Relaxed point defects in SmVO4 (I41/amd)

Each is one defect in a periodic cell, named by the atoms that it adds and removes. Nearby atoms may have rearranged, and its site needn't be the most stable one. Unless it was free, the lattice is the bulk crystal's, which may come from another functional.

One Sm vacancy (O32Sm7V8, charge -3), loosely relaxed in r2SCAN:
47
Lattice="0 7.2702 -6.3696 7.2702 0 -6.3696 -7.2702 0 -6.3696" pbc="T T T"
O 1.336 5.45 -16.263
O -1.337 5.451 -16.264
V -0.001 5.454 -15.142
O -3.585 6.799 -14.641
O 3.582 6.799 -14.642
O -0.001 4.037 -14.225
O -0.001 6.878 -14.234
Sm 0.001 1.859 -13.514
V -3.635 5.451 -13.546
V 3.638 5.452 -13.546
O -2.378 5.448 -12.456
O 2.381 5.445 -12.456
O -4.973 5.454 -12.457
O 4.975 5.458 -12.456
O 0.003 0.481 -11.429
O 0 3.077 -11.43
O -3.649 3.134 -10.857
O 3.649 3.134 -10.857
Sm -3.597 5.451 -10.373
Sm 3.597 5.451 -10.372
V 0.001 1.82 -10.341
O -1.421 5.458 -9.657
O 1.418 5.455 -9.661
O -1.346 1.868 -9.245
O 1.347 1.87 -9.245
Sm -3.635 1.816 -8.759
Sm 3.636 1.816 -8.759
V 0 5.455 -8.745
O -3.674 4.104 -8.271
O 3.679 4.104 -8.273
O -0.001 4.119 -7.621
O 0.001 6.79 -7.621
Sm 0.001 1.781 -7.145
O -4.953 1.804 -6.664
O -2.316 1.828 -6.663
O 2.317 1.83 -6.663
O 4.954 1.801 -6.663
V -3.635 1.816 -5.575
V 3.635 1.816 -5.575
Sm 0.001 5.455 -5.57
O 0.002 0.562 -5.06
O 0.001 3.158 -5.062
O -3.649 0.498 -4.485
O 3.648 0.498 -4.485
V 0.001 1.82 -3.972
O -1.346 1.773 -2.878
O 1.347 1.773 -2.875

One Sm vacancy (O32Sm7V8, charge -2, atomic moments summing to 0.8 μB), loosely relaxed in r2SCAN:
47
Lattice="0 7.2702 -6.3696 7.2702 0 -6.3696 -7.2702 0 -6.3696" pbc="T T T"
O 1.327 5.448 -16.245
O -1.328 5.455 -16.245
V -0.001 5.454 -15.137
O -3.609 6.789 -14.658
O 3.606 6.79 -14.656
O -0.006 4.049 -14.188
O 0.004 6.864 -14.194
V -3.646 5.451 -13.553
V 3.647 5.452 -13.552
Sm 0.001 1.831 -13.493
O -2.385 5.449 -12.464
O 2.388 5.449 -12.463
O -4.985 5.455 -12.463
O 4.987 5.454 -12.461
O 0.004 0.468 -11.422
O -0.002 3.071 -11.425
O -3.649 3.136 -10.856
O 3.648 3.135 -10.856
Sm -3.621 5.451 -10.393
Sm 3.621 5.451 -10.393
V 0 1.811 -10.335
O -1.408 5.451 -9.694
O 1.407 5.459 -9.694
O -1.337 1.845 -9.231
O 1.337 1.844 -9.228
Sm -3.634 1.817 -8.76
Sm 3.636 1.817 -8.758
V 0 5.454 -8.749
O -3.653 4.114 -8.287
O 3.659 4.113 -8.287
O 0.002 4.127 -7.641
O -0.004 6.782 -7.642
Sm 0 1.81 -7.123
O -4.954 1.803 -6.665
O -2.316 1.828 -6.664
O 2.316 1.831 -6.664
O 4.954 1.8 -6.664
V -3.635 1.816 -5.575
V 3.635 1.816 -5.575
Sm 0.001 5.455 -5.574
O 0.003 0.568 -5.056
O -0.001 3.17 -5.055
O -3.648 0.497 -4.484
O 3.648 0.497 -4.485
V 0.002 1.828 -3.967
O -1.336 1.797 -2.861
O 1.338 1.795 -2.861

One V vacancy (O32Sm8V7, charge -5), loosely relaxed in r2SCAN:
47
Lattice="0 7.2702 -6.3696 7.2702 0 -6.3696 -7.2702 0 -6.3696" pbc="T T T"
O -1.365 5.475 -16.264
O 1.363 5.478 -16.264
V -0.001 5.491 -15.212
O -3.692 6.761 -14.624
O 3.692 6.761 -14.623
O 0.002 4.13 -14.237
O -0.009 6.731 -14.039
V -3.635 5.453 -13.534
V 3.636 5.453 -13.534
Sm 0 1.818 -13.227
O -4.943 5.399 -12.446
O 4.943 5.394 -12.445
O -2.327 5.509 -12.445
O 2.328 5.514 -12.446
Sm 0.001 5.364 -11.999
O 0 0.31 -11.702
O 0.004 3.328 -11.704
O -3.618 3.183 -10.805
O 3.617 3.182 -10.807
Sm -3.636 5.452 -10.35
Sm 3.634 5.452 -10.35
O -1.364 5.424 -9.895
O 1.364 5.429 -9.893
O -1.511 1.826 -9.001
O 1.508 1.816 -9
V -0.001 5.414 -8.842
Sm -3.544 1.817 -8.699
Sm 3.543 1.818 -8.7
O -3.692 4.145 -8.252
O 3.694 4.145 -8.252
O -0.005 6.776 -7.869
O 0.007 4.177 -7.667
Sm -0.001 1.819 -7.478
O -4.909 1.822 -6.66
O 4.908 1.812 -6.658
O -2.31 1.81 -6.464
O 2.309 1.82 -6.463
Sm 0 5.545 -5.631
V -3.669 1.816 -5.487
V 3.667 1.817 -5.486
O 0.002 0.471 -5.04
O -0.001 3.166 -5.043
O -3.658 0.452 -4.434
O 3.652 0.452 -4.435
V 0 1.82 -3.978
O -1.347 1.821 -2.914
O 1.347 1.821 -2.914

One interstitial Sm atom (O32Sm9V8, charge +2, atomic moments summing to 0.9 μB), loosely relaxed in r2SCAN:
49
Lattice="0 7.2702 -6.3696 7.2702 0 -6.3696 -7.2702 0 -6.3696" pbc="T T T"
O -1.412 5.655 -16.287
O 1.232 5.875 -16.266
V -0.115 5.717 -15.182
O 3.698 6.767 -14.604
O -3.823 6.669 -14.503
O 0.162 4.207 -14.392
O -0.174 6.89 -13.974
Sm -0.027 1.883 -13.563
V 3.557 5.39 -13.596
V -3.726 5.326 -13.452
O 4.882 5.255 -12.532
O -2.312 5.423 -12.485
O 2.279 5.504 -12.484
O -4.967 5.182 -12.213
Sm 0.024 5.484 -11.979
O -0.06 0.604 -11.473
O -0.019 3.209 -11.502
O -3.519 3.071 -10.803
O 3.533 3.171 -10.832
V -0.032 1.912 -10.365
Sm -3.347 5.719 -10.366
Sm 3.596 5.406 -10.346
Sm -5.599 3.66 -10.16
O -1.23 5.451 -9.881
O 1.354 5.535 -9.89
O -1.331 1.906 -9.238
O 1.268 1.875 -9.248
O 5.789 1.812 -9.137
V 0.077 5.516 -8.769
Sm -3.549 1.602 -8.672
Sm 3.537 1.812 -8.716
O -3.903 4.128 -8.435
O 3.617 4.072 -8.226
O 0.099 4.222 -7.658
O -0.005 6.845 -7.683
Sm -0.033 1.925 -7.137
O 4.951 1.741 -6.661
O -4.979 1.854 -6.695
O -2.351 1.889 -6.65
O 2.29 1.807 -6.517
Sm -0.171 5.632 -5.675
V -3.69 1.889 -5.575
V 3.695 1.719 -5.538
O -0.19 0.442 -5.181
O -0.128 3.188 -5.021
O -3.667 0.572 -4.467
O 3.714 0.414 -4.431
V -0.285 1.651 -3.979
O 1.244 1.681 -2.915

One interstitial V atom (O32Sm8V9, charge +5), loosely relaxed in r2SCAN:
49
Lattice="0 7.2702 -6.3696 7.2702 0 -6.3696 -7.2702 0 -6.3696" pbc="T T T"
O 1.442 6.075 -16.339
O -1.241 5.452 -16.239
V 0.046 5.576 -15.154
O 3.68 6.742 -14.639
O -3.475 6.817 -14.611
O 0.173 4.225 -14.155
O -0.17 6.826 -14.055
Sm -0.063 1.86 -13.65
V 3.539 5.455 -13.522
V -3.682 5.558 -13.521
O -2.398 5.438 -12.434
O 4.84 5.385 -12.402
O 2.248 5.548 -12.429
O -5.083 6.054 -12.337
Sm -0.002 5.522 -11.96
O 0.045 0.452 -11.525
O -0.089 3.172 -11.513
V 1.822 0.075 -11.17
O -3.742 3.125 -10.862
O 3.742 3.162 -10.789
V -0.103 1.91 -10.419
Sm 3.626 5.513 -10.34
Sm -3.375 5.257 -10.199
O -1.217 5.406 -9.898
O 1.38 5.558 -9.869
O 1.442 1.565 -9.702
O -1.279 1.969 -9.234
Sm -3.657 1.82 -8.83
V 0.086 5.47 -8.779
Sm 3.706 1.843 -8.657
O -3.775 4.085 -8.211
O 3.467 4.21 -8.155
O 0.127 4.1 -7.721
O -0.052 6.757 -7.66
Sm 0.04 1.831 -7.109
O 2.328 1.745 -6.734
O -2.343 1.965 -6.697
O 4.967 1.855 -6.643
O -5.072 1.539 -6.199
Sm -0.27 5.266 -5.729
V 3.613 1.803 -5.587
V -3.507 1.897 -5.503
O -0.053 0.528 -5.09
O 0.119 3.134 -5.074
O 3.704 0.517 -4.47
O -3.67 0.437 -4.407
V 0.038 1.814 -3.972
O -1.323 1.868 -2.925
O 1.323 1.752 -2.823

One interstitial V atom (O32Sm8V9, charge +4, atomic moments summing to 0.9 μB), loosely relaxed in r2SCAN:
49
Lattice="0 7.2702 -6.3696 7.2702 0 -6.3696 -7.2702 0 -6.3696" pbc="T T T"
O 1.386 5.973 -16.369
O -1.268 5.423 -16.233
V 0.05 5.567 -15.173
O -3.478 6.816 -14.613
O 3.684 6.754 -14.639
O 0.199 4.215 -14.16
O -0.154 6.823 -14.061
Sm -0.055 1.866 -13.635
V 3.565 5.461 -13.523
V -3.682 5.56 -13.503
O -2.371 5.419 -12.438
O 4.871 5.395 -12.408
O 2.27 5.547 -12.427
O -5.025 5.981 -12.31
Sm 0 5.517 -11.972
O 0.003 0.488 -11.51
O -0.087 3.184 -11.51
V 1.821 0.133 -11.167
O -3.735 3.117 -10.855
O 3.732 3.175 -10.793
V -0.11 1.92 -10.409
Sm 3.631 5.51 -10.329
Sm -3.432 5.279 -10.231
O -1.242 5.407 -9.891
O 1.362 5.553 -9.868
O 1.424 1.575 -9.667
O -1.296 1.968 -9.226
Sm -3.659 1.817 -8.812
V 0.064 5.471 -8.775
Sm 3.695 1.854 -8.666
O -3.758 4.093 -8.215
O 3.44 4.207 -8.143
O 0.118 4.103 -7.712
O -0.052 6.763 -7.658
Sm 0.036 1.822 -7.121
O 2.323 1.742 -6.726
O 4.964 1.865 -6.65
O -2.328 1.953 -6.703
O -5.048 1.557 -6.264
Sm -0.209 5.284 -5.691
V 3.615 1.803 -5.589
V -3.511 1.908 -5.518
O -0.061 0.521 -5.088
O 0.107 3.122 -5.08
O 3.706 0.515 -4.472
O -3.63 0.476 -4.416
V 0.029 1.809 -3.973
O -1.322 1.874 -2.913
O 1.32 1.746 -2.835

O in place of one Sm atom (O33Sm7V8, charge +1, atomic moments summing to 1.7 μB), loosely relaxed in r2SCAN:
48
Lattice="0 7.2702 -6.3696 7.2702 0 -6.3696 -7.2702 0 -6.3696" pbc="T T T"
O 1.328 5.434 -16.25
O -1.296 5.402 -16.238
V 0.015 5.449 -15.155
O 3.732 6.724 -14.716
O -3.513 6.731 -14.614
O 0.031 4.094 -14.115
O -0.035 6.847 -14.143
V -3.635 5.369 -13.578
V 3.705 5.41 -13.584
Sm -0.021 1.851 -13.417
O -2.346 5.241 -12.454
O -4.981 5.389 -12.494
O 2.417 5.41 -12.527
O 5.025 5.423 -12.462
O 0.003 0.478 -11.438
O -0.034 3.1 -11.382
O -0.538 6.277 -11.367
O -3.678 3.087 -10.87
O 3.654 3.068 -10.86
Sm -3.667 5.391 -10.398
Sm 3.672 5.388 -10.448
V -0.015 1.805 -10.334
O -1.18 6.067 -10.125
O 1.511 5.543 -9.582
O -1.34 1.788 -9.219
O 1.308 1.827 -9.217
Sm 3.569 1.743 -8.756
Sm -3.619 1.795 -8.762
V 0.092 5.553 -8.771
O -3.51 4.093 -8.356
O 3.647 4.057 -8.304
O -0.102 4.19 -7.767
O 0.07 6.812 -7.648
Sm -0.021 1.882 -7.239
O -2.292 1.75 -6.653
O 4.914 1.744 -6.674
O -4.954 1.787 -6.7
O 2.249 1.738 -6.646
V -3.641 1.761 -5.59
V 3.598 1.75 -5.576
Sm 0.007 5.461 -5.578
O -0.043 0.312 -5.083
O -0.021 3.045 -5.062
O -3.658 0.43 -4.51
O 3.613 0.455 -4.454
V -0.046 1.8 -3.911
O -1.336 1.84 -2.857
O 1.274 1.825 -2.88

O in place of one Sm atom (O33Sm7V8, charge -1), loosely relaxed in r2SCAN:
48
Lattice="0 7.2702 -6.3696 7.2702 0 -6.3696 -7.2702 0 -6.3696" pbc="T T T"
O 1.258 5.405 -16.256
O -1.373 5.454 -16.276
V -0.065 5.429 -15.119
O -3.726 6.758 -14.704
O 3.534 6.764 -14.657
O -0.114 3.993 -14.246
O -0.045 6.829 -14.174
V -3.725 5.433 -13.577
V 3.63 5.403 -13.585
Sm 0.04 1.888 -13.446
O -2.459 5.416 -12.496
O 2.41 5.384 -12.456
O 4.992 5.383 -12.503
O -5.057 5.463 -12.476
O 0.006 0.473 -11.454
O 0.075 3.097 -11.404
O 0.28 6.256 -11.211
O -3.641 3.11 -10.867
O 3.707 3.094 -10.864
V 0.038 1.802 -10.358
Sm -3.741 5.422 -10.404
Sm 3.646 5.425 -10.438
O 1.132 5.897 -10.07
O -1.594 5.359 -9.476
O 1.373 1.804 -9.253
O -1.292 1.871 -9.249
Sm -3.557 1.79 -8.764
Sm 3.641 1.789 -8.764
V -0.135 5.488 -8.732
O -3.75 4.06 -8.298
O 3.501 4.115 -8.348
O 0.132 4.143 -7.719
O -0.111 6.788 -7.639
Sm 0.052 1.735 -7.248
O -4.899 1.76 -6.662
O -2.237 1.764 -6.668
O 2.333 1.818 -6.677
O 4.978 1.82 -6.705
V -3.573 1.774 -5.584
V 3.664 1.806 -5.6
Sm -0.035 5.441 -5.543
O 0.355 0.411 -5.062
O 0.018 3.034 -5.08
O -3.592 0.466 -4.48
O 3.681 0.483 -4.512
V 0.078 1.805 -3.911
O -1.281 1.672 -2.932
O 1.362 1.842 -2.818

O in place of one Sm atom (O33Sm7V8, charge -3), loosely relaxed in r2SCAN:
48
Lattice="0 7.2702 -6.3696 7.2702 0 -6.3696 -7.2702 0 -6.3696" pbc="T T T"
O -1.353 5.415 -16.229
O 1.349 5.442 -16.225
V -0.003 5.325 -15.142
O -3.557 6.76 -14.597
O 3.567 6.763 -14.599
O 0.013 3.76 -14.523
O -0.039 7.178 -14.517
Sm 0.003 1.776 -13.479
V -3.652 5.406 -13.513
V 3.65 5.409 -13.514
O -0.019 6.076 -13.507
O -2.415 5.346 -12.405
O -4.994 5.447 -12.43
O 2.41 5.366 -12.408
O 4.991 5.437 -12.428
O 0.013 3.099 -11.484
O -0.003 0.498 -11.348
O -3.686 3.097 -10.832
O 3.677 3.099 -10.835
V 0.004 1.896 -10.326
Sm -3.598 5.414 -10.343
Sm 3.594 5.413 -10.343
O -1.418 5.469 -9.636
O 1.414 5.479 -9.637
O -1.348 2.014 -9.25
O 1.354 1.998 -9.243
Sm -3.625 1.775 -8.736
Sm 3.634 1.776 -8.739
V -0.002 5.48 -8.727
O 3.648 4.068 -8.25
O -3.66 4.069 -8.248
O 0 4.168 -7.579
O -0.007 6.789 -7.578
Sm 0.005 1.928 -7.095
O -4.944 1.778 -6.64
O -2.311 1.796 -6.641
O 2.318 1.784 -6.643
O 4.95 1.788 -6.638
V -3.627 1.779 -5.55
V 3.633 1.779 -5.549
Sm -0.002 5.488 -5.534
O 0 0.621 -5.076
O 0.014 3.201 -4.995
O -3.664 0.458 -4.461
O 3.679 0.459 -4.459
V 0.006 1.824 -3.931
O -1.36 1.667 -2.871
O 1.369 1.652 -2.87

O in place of one Sm atom (O33Sm7V8, charge -5), loosely relaxed in r2SCAN:
48
Lattice="0 7.2702 -6.3696 7.2702 0 -6.3696 -7.2702 0 -6.3696" pbc="T T T"
O -1.225 5.645 -16.229
V 0.068 5.767 -14.972
O -3.575 6.683 -14.574
O 3.819 6.657 -14.552
O 0.177 4.205 -14.251
O -0.852 6.656 -13.827
Sm -0.08 1.955 -13.549
V -3.584 5.299 -13.502
V 3.731 5.321 -13.468
O -4.968 5.318 -12.509
O 2.457 5.401 -12.392
O -2.423 5.214 -12.31
O 5.034 5.293 -12.346
O 0.133 0.593 -11.452
O -0.37 3.121 -11.535
O 3.679 3.05 -10.852
O -3.634 3.021 -10.779
V -0.043 1.946 -10.386
Sm -3.647 5.339 -10.3
Sm 3.685 5.35 -10.281
O -5.871 5.375 -9.973
O -1.375 5.382 -9.589
O 1.478 5.466 -9.578
O 1.336 2.453 -9.509
O -1.356 1.784 -9.232
Sm 3.328 1.585 -8.732
Sm -3.666 1.694 -8.72
V 0.037 5.43 -8.66
O 1.202 0.119 -8.481
O -3.636 3.977 -8.197
O 3.739 3.96 -8.242
O 0.016 4.102 -7.551
O -0.003 6.807 -7.571
Sm -0.031 1.487 -7.188
O -2.385 1.716 -6.637
O 4.874 1.665 -6.647
O -5.01 1.797 -6.648
O 2.249 1.831 -6.568
V -3.691 1.736 -5.551
V 3.599 1.728 -5.528
Sm 0.073 5.469 -5.456
O -0.058 0.523 -4.99
O -0.105 3.138 -5.012
O -3.747 0.398 -4.464
O 3.59 0.396 -4.443
V -0.085 1.819 -3.938
O 1.291 1.786 -2.856
O -1.438 1.783 -2.837

O in place of one Sm atom (O33Sm7V8, charge -2, atomic moments summing to 0.9 μB), loosely relaxed in r2SCAN:
48
Lattice="0 7.2702 -6.3696 7.2702 0 -6.3696 -7.2702 0 -6.3696" pbc="T T T"
O 1.314 5.447 -16.302
O -1.325 5.457 -16.29
V 0.003 5.453 -15.148
O -3.654 6.78 -14.72
O 3.538 6.791 -14.69
O 0.003 4.056 -14.218
O 0.012 6.854 -14.224
Sm -0.031 1.89 -13.551
V 3.608 5.449 -13.597
V -3.646 5.45 -13.602
O -5.007 5.44 -12.536
O 2.379 5.434 -12.475
O -2.4 5.461 -12.499
O 4.972 5.458 -12.514
O -0.017 0.489 -11.485
O -0.078 3.093 -11.448
O -3.681 3.137 -10.898
O 3.669 3.128 -10.91
V -0.043 1.817 -10.376
Sm -3.7 5.448 -10.43
Sm 3.728 5.448 -10.449
O 1.323 6.136 -9.951
O 1.345 4.766 -9.904
O -1.503 5.461 -9.65
O -1.377 1.837 -9.271
O 1.306 1.904 -9.286
Sm -3.669 1.817 -8.806
Sm 3.6 1.81 -8.804
V -0.123 5.453 -8.766
O -3.709 4.107 -8.321
O 3.641 4.117 -8.345
O -0.083 4.135 -7.674
O -0.062 6.77 -7.678
Sm -0.03 1.75 -7.182
O -4.984 1.815 -6.702
O -2.347 1.793 -6.719
O 2.288 1.82 -6.702
O 4.926 1.82 -6.719
V -3.657 1.807 -5.621
V 3.616 1.819 -5.622
Sm -0.012 5.454 -5.585
O -0.064 0.547 -5.083
O -0.024 3.15 -5.12
O -3.693 0.491 -4.526
O 3.666 0.498 -4.537
V -0.04 1.822 -4.009
O 1.307 1.743 -2.918
O -1.376 1.794 -2.906

O in place of one Sm atom (O33Sm7V8, charge -4, atomic moments summing to 0.9 μB), loosely relaxed in r2SCAN:
48
Lattice="0 7.2702 -6.3696 7.2702 0 -6.3696 -7.2702 0 -6.3696" pbc="T T T"
O -1.319 5.501 -16.258
V -0.028 5.558 -15.041
O -3.643 6.758 -14.585
O 3.69 6.752 -14.589
O 0.971 7.097 -14.644
O 0.035 4.056 -14.248
O -0.846 6.654 -13.876
Sm -0.007 1.852 -13.515
V -3.633 5.394 -13.498
V 3.653 5.406 -13.495
O -5.004 5.366 -12.47
O 2.396 5.434 -12.399
O 4.977 5.388 -12.401
O -2.449 5.369 -12.33
O -0.148 3.076 -11.483
O 0.131 0.499 -11.414
O -3.626 3.082 -10.808
O 3.697 3.106 -10.832
V 0.028 1.861 -10.352
Sm -3.683 5.403 -10.311
Sm 3.603 5.412 -10.314
O -5.964 5.319 -9.941
O -1.441 5.387 -9.602
O 1.411 5.397 -9.603
O 1.391 2.171 -9.344
O -1.317 1.789 -9.239
Sm -3.616 1.767 -8.724
Sm 3.601 1.761 -8.731
V -0.02 5.396 -8.688
O -3.691 4.054 -8.216
O 3.74 4.056 -8.235
O -0.037 4.062 -7.576
O -0.02 6.757 -7.583
Sm -0.008 1.606 -7.16
O 4.946 1.739 -6.636
O -4.958 1.816 -6.633
O -2.329 1.787 -6.629
O 2.318 1.837 -6.628
V -3.642 1.787 -5.541
V 3.634 1.776 -5.542
Sm 0.006 5.416 -5.502
O -0.031 3.093 -5.054
O 0.038 0.503 -5.007
O -3.69 0.463 -4.45
O 3.628 0.454 -4.453
V 0.001 1.787 -3.95
O -1.356 1.742 -2.854
O 1.353 1.763 -2.849

O in place of one Sm atom (O33Sm7V8, charge +2, atomic moments summing to 0.9 μB), loosely relaxed in r2SCAN:
48
Lattice="0 7.2702 -6.3696 7.2702 0 -6.3696 -7.2702 0 -6.3696" pbc="T T T"
V 0.05 5.31 -15.207
O -3.537 6.819 -14.655
O 3.626 6.857 -14.622
O -0.087 6.77 -14.278
O -0.01 3.995 -14.13
Sm -0.042 1.701 -13.484
V 3.709 5.523 -13.516
V -3.341 5.575 -13.543
O -4.675 5.472 -12.504
O 2.398 5.52 -12.464
O 5.05 5.524 -12.435
O -2.059 6.065 -12.196
O -0.737 6.088 -11.742
O -0.013 0.375 -11.456
O -0.118 3.019 -11.451
O -3.649 3.212 -10.86
O 3.621 3.203 -10.835
V -0.068 1.727 -10.387
Sm 3.683 5.513 -10.399
Sm -3.609 5.528 -10.28
O -5.893 5.3 -9.925
O 6.024 5.276 -9.928
O 1.471 5.365 -9.708
O -1.329 5.634 -9.688
O -1.391 1.732 -9.263
O 1.271 1.812 -9.284
Sm -3.682 1.894 -8.773
Sm 3.55 1.89 -8.753
V 0.128 5.388 -8.734
O -3.587 4.182 -8.243
O 3.964 4.224 -8.168
O 0.043 4.054 -7.631
O 0.206 6.677 -7.609
Sm -0.064 1.784 -7.26
O -2.372 1.834 -6.658
O 4.9 1.835 -6.678
O -5.007 1.89 -6.701
O 2.246 1.883 -6.673
V -3.702 1.884 -5.576
V 3.58 1.882 -5.583
Sm 0.104 5.334 -5.614
O -0.274 0.141 -5.324
O -0.05 2.842 -5.034
O -3.744 0.573 -4.47
O 3.58 0.558 -4.49
V -0.109 1.525 -3.976
O 1.232 1.557 -2.96
O -1.37 1.672 -2.882

O in place of one V atom (O33Sm8V7, charge -1), loosely relaxed in r2SCAN:
48
Lattice="0 7.2702 -6.3696 7.2702 0 -6.3696 -7.2702 0 -6.3696" pbc="T T T"
O -1.351 5.456 -16.228
O 1.308 5.59 -16.247
V -0.017 5.525 -15.14
O 3.642 6.741 -14.631
O -3.66 6.759 -14.636
O 0.064 4.164 -14.142
O -0.102 6.775 -13.978
Sm 0.003 1.922 -13.46
V -3.658 5.439 -13.537
V 3.625 5.43 -13.537
O -4.983 5.422 -12.44
O 4.943 5.432 -12.438
O -2.348 5.459 -12.444
O 2.304 5.46 -12.444
Sm -0.024 5.426 -11.915
O -0.168 3.268 -11.68
O -0.28 0.608 -11.287
O 3.681 3.123 -10.901
O -3.496 3.125 -10.819
O -0.196 1.615 -10.351
Sm -3.649 5.437 -10.351
Sm 3.611 5.428 -10.354
O 1.31 5.5 -9.805
O -1.343 5.562 -9.808
O -1.205 1.52 -9.417
O 1.448 1.646 -9.025
Sm -3.637 1.786 -8.791
Sm 3.609 1.793 -8.788
V -0.019 5.523 -8.719
O -3.661 4.103 -8.261
O 3.644 4.119 -8.263
O -0.069 4.172 -7.671
O 0.009 6.807 -7.559
Sm 0.105 1.823 -7.245
O -2.283 1.821 -6.776
O -4.918 1.746 -6.664
O 4.954 1.715 -6.722
O 2.345 1.888 -6.563
V -3.568 1.792 -5.616
V 3.704 1.803 -5.56
Sm -0.03 5.455 -5.54
O 0.037 0.544 -5.056
O 0.037 3.195 -5.09
O -3.528 0.47 -4.525
O 3.63 0.467 -4.474
V 0.047 1.871 -3.982
O -1.279 1.858 -2.907
O 1.375 1.864 -2.877

O in place of one V atom (O33Sm8V7, charge -3), loosely relaxed in r2SCAN:
48
Lattice="0 7.2702 -6.3696 7.2702 0 -6.3696 -7.2702 0 -6.3696" pbc="T T T"
O 1.326 5.59 -16.262
O -1.373 5.499 -16.238
V -0.018 5.554 -15.172
O -3.695 6.733 -14.603
O 3.653 6.733 -14.628
O -0.008 4.143 -14.281
O -0.004 6.743 -13.937
V -3.665 5.415 -13.523
V 3.63 5.424 -13.53
Sm 0.027 1.951 -13.364
O -4.983 5.404 -12.423
O -2.346 5.422 -12.435
O 4.945 5.4 -12.44
O 2.327 5.487 -12.437
Sm -0.004 5.397 -11.931
O 0.214 3.347 -11.791
O -0.435 0.498 -11.376
O 3.678 3.131 -10.9
O -3.504 3.133 -10.771
O -1.121 1.55 -10.612
Sm -3.646 5.43 -10.339
Sm 3.614 5.42 -10.346
O -1.347 5.538 -9.821
O 1.33 5.507 -9.802
O -1.402 1.225 -9.22
O 1.483 1.812 -8.996
Sm 3.551 1.794 -8.753
Sm -3.628 1.76 -8.743
V -0.012 5.517 -8.734
O 3.641 4.119 -8.264
O -3.672 4.095 -8.249
O -0.077 4.189 -7.67
O 0.038 6.811 -7.607
Sm 0.147 1.813 -7.369
O -4.884 1.679 -6.657
O -2.271 1.819 -6.713
O 4.958 1.787 -6.739
O 2.374 1.862 -6.456
V -3.56 1.776 -5.582
V 3.765 1.796 -5.505
Sm -0.043 5.547 -5.541
O 0.068 0.578 -5.052
O 0.042 3.258 -5.07
O -3.521 0.444 -4.497
O 3.604 0.435 -4.45
V 0.051 1.908 -3.988
O -1.293 1.875 -2.945
O 1.367 1.878 -2.857

O in place of one V atom (O33Sm8V7, charge -5), loosely relaxed in r2SCAN:
48
Lattice="0 7.2702 -6.3696 7.2702 0 -6.3696 -7.2702 0 -6.3696" pbc="T T T"
O 1.296 5.186 -16.116
V -0.1 5.374 -15.138
O 3.617 6.751 -14.691
O -3.683 6.759 -14.57
O -0.06 6.737 -14.097
O -0.232 4.101 -14.04
V -3.672 5.399 -13.539
V 3.598 5.49 -13.539
Sm 0.097 1.815 -12.556
O -4.993 5.304 -12.476
O 2.278 5.585 -12.476
O -2.379 5.379 -12.422
O 4.891 5.517 -12.424
Sm -0.056 5.455 -11.95
O 0.56 0.08 -11.419
O 0.568 3.553 -11.429
O 3.75 3.186 -10.928
O -1.595 1.819 -10.831
O -3.771 3.168 -10.758
Sm -3.742 5.434 -10.356
Sm 3.525 5.448 -10.354
O 5.847 5.397 -9.889
O -1.423 5.505 -9.888
O 1.295 5.702 -9.744
O -1.572 1.81 -9.386
O 1.576 1.842 -9.021
V -0.101 5.528 -8.766
Sm -3.741 1.808 -8.726
Sm 3.654 1.807 -8.714
O 3.634 4.136 -8.315
O -3.674 4.128 -8.199
O -0.067 4.167 -7.724
O -0.225 6.805 -7.669
Sm 0.248 1.816 -7.419
O 5.052 1.807 -6.771
O -2.199 1.801 -6.74
O -4.807 1.808 -6.623
O 2.524 1.799 -6.506
V -3.462 1.807 -5.573
Sm -0.054 5.447 -5.58
V 3.902 1.807 -5.422
O 0.201 0.501 -5.163
O 0.194 3.128 -5.173
O -3.526 0.433 -4.547
O 3.514 0.442 -4.386
V 0.076 1.817 -4.059
O -1.436 1.819 -3.321
O 1.26 1.819 -2.817

O in place of one V atom (O33Sm8V7, charge -2, atomic moments summing to 0.9 μB), loosely relaxed in r2SCAN:
48
Lattice="0 7.2702 -6.3696 7.2702 0 -6.3696 -7.2702 0 -6.3696" pbc="T T T"
O 1.321 5.647 -16.288
O -1.351 5.465 -16.234
V 0.002 5.547 -15.168
O 3.647 6.746 -14.628
O -3.668 6.761 -14.63
O 0.104 4.16 -14.238
O -0.052 6.761 -13.97
V -3.649 5.441 -13.538
V 3.627 5.438 -13.536
Sm 0 1.951 -13.412
O -4.975 5.404 -12.445
O 4.946 5.422 -12.445
O -2.339 5.464 -12.445
O 2.32 5.485 -12.439
Sm -0.009 5.39 -11.932
O -0.021 3.301 -11.74
O -0.499 0.514 -11.369
O 3.677 3.14 -10.907
O -3.44 3.135 -10.785
O -0.368 1.453 -10.351
Sm -3.639 5.444 -10.352
Sm 3.621 5.435 -10.352
O 1.326 5.495 -9.797
O -1.343 5.561 -9.817
O -1.306 1.318 -9.333
O 1.479 1.795 -8.964
Sm -3.637 1.784 -8.776
Sm 3.568 1.807 -8.77
V -0.016 5.523 -8.731
O -3.678 4.11 -8.258
O 3.671 4.135 -8.267
O -0.097 4.181 -7.675
O 0.018 6.805 -7.58
Sm 0.131 1.821 -7.29
O -2.287 1.831 -6.755
O -4.909 1.717 -6.659
O 4.94 1.761 -6.733
O 2.34 1.918 -6.468
V -3.568 1.796 -5.602
Sm -0.031 5.454 -5.559
V 3.725 1.816 -5.535
O 0.044 3.213 -5.087
O 0.05 0.552 -5.044
O -3.532 0.469 -4.515
O 3.639 0.463 -4.47
V 0.056 1.879 -3.981
O -1.269 1.871 -2.916
O 1.392 1.866 -2.876
